Relaxed surfaces of Mg4CdSe5 (P3m1)

Miller indices refer to the conventional cell with roughly a = 4.3 Å, c = 34.6 Å. A slab's termination, or an adsorbate's site, needn't be the most stable one. Unless it was free, the lattice is the bulk crystal's, which may come from another functional.

A (10-10) slab (6 Cd, 24 Mg and 30 Se atoms), relaxed in r2SCAN+rVV10 with the first 20 atoms held:
60
Lattice="4.2316 0 0 0 34.205 0 0 0 22.9308" pbc="T T F"
Se 2.116 4.161 10.855
Mg 2.116 6.733 10.855
Se 2.116 10.92 10.855
Mg 2.116 13.492 10.855
Se 2.116 17.679 10.855
Mg 2.116 20.252 10.855
Se 2.116 24.65 10.855
Mg 2.116 27.224 10.855
Se 2.116 31.614 10.855
Mg 2.116 34.187 10.855
Se 0 0.782 12.076
Mg 0 3.354 12.076
Se 0 7.541 12.076
Mg 0 10.112 12.076
Se 0 14.299 12.076
Mg 0 16.871 12.076
Se 0 21.046 12.076
Cd 0 23.692 12.076
Se 0 28.01 12.076
Cd 0 30.656 12.076
Se 0 24.504 6.898
Se 0 31.393 6.906
Se 0 3.971 7.097
Se 0 10.772 7.088
Se 0 17.579 7.092
Mg 0 6.332 7.709
Mg 0 13.132 7.698
Mg 0 19.943 7.708
Mg 0 26.833 7.688
Mg 0 33.721 7.69
Mg 2.116 10.143 8.344
Mg 2.116 16.934 8.337
Cd 2.116 23.848 8.29
Cd 2.116 30.753 8.309
Se 2.116 0.711 8.389
Mg 2.116 3.345 8.353
Se 2.116 7.521 8.403
Se 2.116 14.31 8.41
Se 2.116 21.118 8.428
Se 2.116 28.015 8.41
Se 0 4.153 14.521
Se 0 10.904 14.523
Se 0 17.654 14.528
Mg 0 0.004 14.59
Mg 0 6.767 14.588
Mg 0 13.518 14.584
Mg 0 20.267 14.575
Se 0 24.61 14.575
Mg 0 27.232 14.578
Se 0 31.585 14.569
Mg 2.116 2.98 15.236
Mg 2.116 9.738 15.244
Mg 2.116 16.479 15.238
Cd 2.116 23.253 15.202
Cd 2.116 30.224 15.195
Se 2.116 0.622 15.843
Se 2.116 7.38 15.853
Se 2.116 14.125 15.853
Se 2.116 20.837 15.868
Se 2.116 27.807 15.86

A (11-20) slab (10 Cd, 40 Mg and 50 Se atoms), relaxed in r2SCAN+rVV10:
100
Lattice="7.3293 0 0 0 34.205 0 0 0 22.8431" pbc="T T F"
Se 7.147 24.635 6.897
Se 7.14 31.575 6.896
Se 2.56 0.744 7.078
Se 7.21 4.135 7.087
Se 2.562 7.524 7.091
Se 7.217 10.918 7.091
Se 2.568 14.308 7.091
Se 7.219 17.694 7.088
Se 2.576 21.075 7.067
Se 2.57 28.005 7.053
Mg 2.082 3.115 7.628
Mg 0.358 6.508 7.632
Mg 2.09 9.9 7.633
Mg 0.362 13.294 7.632
Mg 2.094 16.682 7.637
Mg 0.368 20.067 7.63
Cd 2.01 23.511 7.594
Mg 0.372 26.969 7.601
Cd 1.998 30.438 7.584
Mg 0.363 33.911 7.603
Mg 3.67 0.03 9.242
Mg 6.107 3.395 9.249
Mg 3.684 20.391 9.25
Cd 6.123 23.861 9.182
Se 3.625 24.739 9.25
Mg 3.682 27.335 9.236
Cd 6.122 30.769 9.17
Se 3.622 31.644 9.25
Se 6.139 0.798 9.3
Se 3.65 4.199 9.312
Mg 3.671 6.794 9.254
Se 6.126 7.598 9.317
Mg 6.108 10.192 9.255
Se 3.652 10.992 9.317
Mg 3.674 13.586 9.258
Se 6.131 14.388 9.316
Mg 6.11 16.983 9.257
Se 3.655 17.791 9.31
Se 6.143 21.18 9.302
Se 6.154 28.086 9.285
Mg 0.012 0.004 11.422
Se 2.472 0.798 11.422
Mg 2.439 3.383 11.422
Se 7.309 4.184 11.422
Mg 0.006 6.772 11.422
Se 2.462 7.582 11.422
Mg 2.442 10.169 11.422
Se 7.318 10.983 11.422
Mg 0.014 13.57 11.422
Se 2.467 14.388 11.422
Mg 2.445 16.977 11.422
Se 7.317 17.787 11.422
Mg 0.016 20.381 11.422
Se 2.481 21.157 11.422
Cd 2.454 23.823 11.422
Se 7.287 24.728 11.422
Mg 0.019 27.32 11.422
Se 2.49 28.071 11.422
Cd 2.452 30.732 11.422
Se 7.281 31.622 11.422
Se 6.139 0.798 13.543
Se 3.65 4.199 13.531
Se 6.126 7.598 13.527
Se 3.652 10.992 13.527
Se 6.131 14.388 13.527
Se 3.655 17.791 13.533
Se 6.143 21.18 13.541
Mg 3.67 0.03 13.601
Mg 6.107 3.395 13.595
Mg 3.671 6.794 13.59
Mg 6.108 10.192 13.588
Mg 3.674 13.586 13.585
Mg 6.11 16.983 13.586
Mg 3.684 20.391 13.593
Se 3.625 24.739 13.593
Mg 3.682 27.335 13.607
Se 6.154 28.086 13.559
Se 3.622 31.644 13.594
Cd 6.123 23.861 13.662
Cd 6.122 30.769 13.673
Mg 2.082 3.115 15.215
Mg 0.358 6.508 15.211
Mg 2.09 9.9 15.21
Mg 0.362 13.294 15.211
Mg 2.094 16.682 15.206
Mg 0.368 20.067 15.214
Cd 2.01 23.511 15.249
Mg 0.372 26.969 15.242
Mg 0.363 33.911 15.24
Cd 1.998 30.438 15.259
Se 2.56 0.744 15.765
Se 7.21 4.135 15.756
Se 2.562 7.524 15.752
Se 7.217 10.918 15.752
Se 2.568 14.308 15.752
Se 7.219 17.694 15.755
Se 2.576 21.075 15.776
Se 2.57 28.005 15.79
Se 7.147 24.635 15.946
Se 7.14 31.575 15.947

A (11-21) slab (10 Cd, 40 Mg and 50 Se atoms), relaxed in r2SCAN+rVV10 with the first 38 atoms held:
100
Lattice="7.3293 0 0 3.6646 34.2703 0 0 0 24.7754" pbc="T T F"
Se 2.443 7.265 10.416
Mg 2.443 9.832 10.575
Se 7.329 10.638 10.625
Mg 7.329 13.205 10.784
Se 2.443 14.011 10.834
Mg 2.443 16.577 10.992
Se 7.329 17.384 11.042
Mg 7.329 19.952 11.201
Se 2.443 20.745 11.25
Cd 9.772 23.385 11.413
Se 7.329 24.341 11.473
Mg 7.329 26.911 11.632
Se 9.772 27.695 11.68
Cd 9.772 30.336 11.843
Se 7.329 31.292 11.903
Se 6.108 0.388 12.111
Mg 7.329 33.86 12.061
Mg 6.108 2.955 12.27
Se 3.665 3.761 12.319
Mg 3.665 6.328 12.478
Se 6.108 7.134 12.528
Mg 6.108 9.701 12.687
Se 3.665 10.507 12.737
Mg 3.665 13.074 12.895
Se 6.108 13.88 12.945
Mg 6.108 16.447 13.104
Se 3.665 17.254 13.154
Mg 3.665 19.822 13.313
Se 6.108 20.614 13.362
Cd 6.108 23.255 13.525
Se 3.665 24.211 13.584
Mg 3.665 26.78 13.743
Se 6.108 27.564 13.792
Cd 6.108 30.205 13.955
Se 3.665 31.161 14.014
Se 2.443 0.258 14.223
Mg 3.665 33.73 14.173
Mg 2.443 2.825 14.381
Se 7.053 24.605 6.948
Se 9.755 27.757 7.382
Se 7.165 31.439 7.359
Mg 7.384 26.992 7.748
Se 6.208 0.566 7.753
Cd 9.381 24.537 7.756
Se 3.542 3.945 7.983
Cd 9.334 30.255 8.026
Se 6.22 7.311 8.194
Mg 7.683 33.764 8.208
Se 3.539 10.669 8.432
Mg 5.752 2.916 8.452
Se 6.226 14.038 8.639
Mg 4.004 6.296 8.668
Mg 5.758 9.658 8.89
Se 3.565 17.452 8.863
Se 6.3 20.755 8.985
Mg 4.014 13.011 9.111
Cd 6.304 23.299 9.227
Mg 5.757 16.372 9.327
Se 3.866 24.496 9.431
Mg 3.666 27.103 9.536
Mg 4.088 19.76 9.578
Se 6.07 27.954 9.627
Cd 6.131 30.651 9.634
Se 3.602 31.407 9.716
Mg 10.964 34.027 9.889
Se 2.458 0.466 9.97
Mg 2.455 3.091 10.107
Se 7.322 3.867 10.204
Mg 7.318 6.475 10.322
Se 7.319 3.634 14.412
Mg 7.327 6.231 14.65
Se 2.452 7.03 14.623
Se 7.311 10.408 14.837
Mg 2.443 9.63 14.869
Se 2.45 13.763 15.033
Mg 7.313 13.013 15.092
Se 7.311 17.128 15.224
Mg 2.433 16.358 15.287
Cd 9.381 22.943 15.252
Mg 7.693 26.359 15.397
Se 2.403 20.409 15.453
Mg 7.202 19.714 15.634
Cd 9.343 29.834 15.584
Mg 7.672 33.297 15.816
Se 7.138 23.987 15.854
Mg 5.75 2.438 16.021
Se 9.9 27.372 15.954
Mg 4.007 5.837 16.241
Se 7.132 30.901 16.285
Se 6.21 0.02 16.38
Mg 5.757 9.235 16.468
Se 3.543 3.419 16.595
Mg 4.009 12.643 16.698
Se 6.21 6.814 16.845
Mg 5.762 16.065 16.938
Se 3.555 10.215 17.066
Mg 4.068 19.366 17.185
Se 6.213 13.618 17.284
Se 3.5 16.935 17.483
Se 6.155 20.42 17.708

A (01-11) slab (6 Cd, 24 Mg and 30 Se atoms), relaxed in r2SCAN+rVV10 with the first 24 atoms held:
60
Lattice="4.2316 0 0 -2.1158 34.4007 0 0 0 26.1595" pbc="T T F"
Cd 0 31.002 10.94
Se 2.116 17.969 11.108
Se 0 28.371 11.222
Mg 2.116 13.805 11.554
Cd 0 24.078 11.682
Se 2.116 11.248 11.828
Se 0 21.447 11.964
Mg 2.116 7.085 12.274
Mg 0 17.295 12.409
Se 2.116 4.528 12.548
Se 0 14.738 12.683
Mg 2.116 0.372 12.993
Mg 0 10.575 13.129
Se 0 32.214 13.267
Se 0 8.018 13.403
Mg 0 27.85 13.735
Mg 0 3.855 13.849
Se 0 25.29 14.009
Se 0 1.298 14.123
Mg 0 20.918 14.478
Cd 2.116 31.392 14.584
Se 0 18.359 14.752
Se 2.116 28.761 14.866
Mg 0 14.196 15.198
Se 0 17.375 7.361
Mg 0 19.82 7.799
Se 0 10.709 8.087
Se 2.116 21.077 8.288
Mg 0 13.147 8.417
Mg 2.116 16.994 8.664
Se 0 3.963 8.832
Se 2.116 14.341 9.055
Mg 0 6.394 9.161
Mg 2.116 10.259 9.397
Se 2.116 31.564 9.494
Se 2.116 7.622 9.762
Mg 2.116 33.978 9.909
Mg 2.116 3.481 10.133
Se 2.116 24.69 10.236
Se 2.116 0.848 10.481
Mg 2.116 27.071 10.647
Mg 2.116 20.571 10.749
Cd 2.116 24.009 14.904
Se 0 11.579 15.497
Mg 2.116 17.215 15.514
Se 2.116 21.653 15.746
Mg 0 7.513 15.967
Se 0 4.867 16.216
Mg 2.116 10.502 16.316
Se 2.116 14.939 16.404
Mg 0 0.812 16.678
Mg 2.116 3.79 17.035
Se 2.116 32.514 17.037
Se 2.116 8.21 17.181
Mg 2.116 28.063 17.295
Se 2.116 25.414 17.641
Cd 0 31.247 17.713
Se 2.116 1.48 17.887
Se 0 28.833 18.634
Cd 0 26.093 18.795
